Relaxed point defects in YScTe2Cu2Se2 (P3m1)

Each is one defect in a periodic cell, named by the atoms that it adds and removes. Nearby atoms may have rearranged, and its site needn't be the most stable one. Unless it was free, the lattice is the bulk crystal's, which may come from another functional.

One Cu vacancy (Cu13Sc7Se14Te14Y7, charge -1), loosely relaxed in r2SCAN:
55
Lattice="-8.3821 -7.2592 0 -10.4777 3.6296 0 0 0 -13.0393" pbc="T T T"
Y -10.422 -3.638 -12.957
Y -12.602 -0.03 -12.959
Y -4.188 0.004 -13.007
Y -8.389 0.051 -12.955
Te -8.301 -4.902 -11.075
Te -14.759 -1.263 -11.077
Te -8.384 2.517 -11.077
Te -12.584 -4.851 -11.041
Te -10.495 -1.214 -11.011
Te -6.298 -1.228 -11.045
Te -2.104 -1.217 -11.049
Cu -10.441 -6.022 -10.267
Cu -8.401 -2.483 -10.266
Cu -4.191 -2.473 -10.257
Cu -10.431 1.238 -10.259
Cu -6.345 1.216 -10.271
Cu -12.633 -2.398 -10.248
Se -10.456 -6.036 -7.833
Se -16.755 -2.408 -7.847
Se -12.576 -2.408 -7.823
Se -8.366 -2.425 -7.832
Se -4.177 -2.417 -7.829
Se -10.456 1.234 -7.829
Se -6.279 1.226 -7.835
Sc -6.271 -3.689 -6.567
Sc -18.791 -3.582 -6.57
Sc -14.723 -3.587 -6.571
Sc -10.468 -3.621 -6.574
Sc -12.558 0.015 -6.572
Sc -8.364 0.004 -6.581
Sc -4.176 0.013 -6.569
Te -12.597 -4.843 -4.739
Te -8.408 -4.835 -4.705
Te -14.663 -1.212 -4.706
Te -10.485 -1.221 -4.737
Te -6.295 -1.223 -4.742
Te -2.102 -1.214 -4.737
Te -8.399 2.388 -4.714
Cu -16.777 -2.428 -3.861
Cu -10.509 -6.051 -3.828
Cu -12.566 -2.427 -3.812
Cu -8.387 -2.408 -3.81
Cu -4.197 -2.408 -3.826
Cu -10.502 1.192 -3.812
Cu -6.292 1.188 -3.822
Se -16.755 -2.415 -1.46
Se -10.489 -6.034 -1.419
Se -12.527 -2.422 -1.406
Se -8.386 -2.378 -1.407
Se -4.168 -2.407 -1.418
Se -10.493 1.185 -1.406
Se -6.283 1.199 -1.414
Y -14.651 -3.618 -0.008
Y -6.289 -3.622 -0.008
Y -10.472 3.624 -0.012
